Relaxed crystal structures

MgMnTiO4 (P4322), relaxed in r2SCAN+U:
{"group": "P4_322", "cell": {"a": 6.106, "c": 8.474}, "sites": [["Mn", "4a", 0, 0.2446, 0], ["Mg", "4c", 0.2561, 0.2561, 0.625], ["Ti", "4b", 0.5, 0.2405, 0], ["O", "8d", 0.0262, 0.272, 0.2574], ["O", "8d", 0.2692, 0.4847, 0.0184]]}

Li2NiTiO4 (P2/m), relaxed in r2SCAN+U:
{"group": "P2/m", "cell": {"a": 5.062, "b": 2.952, "c": 5.077, "beta": 108.88}, "sites": [["Li", "1a", 0, 0, 0], ["Li", "1e", 0.5, 0.5, 0], ["Ni", "1f", 0, 0.5, 0.5], ["Ti", "1g", 0.5, 0, 0.5], ["O", "2m", 0.2582, 0, 0.7282], ["O", "2n", 0.2739, 0.5, 0.2698]]}
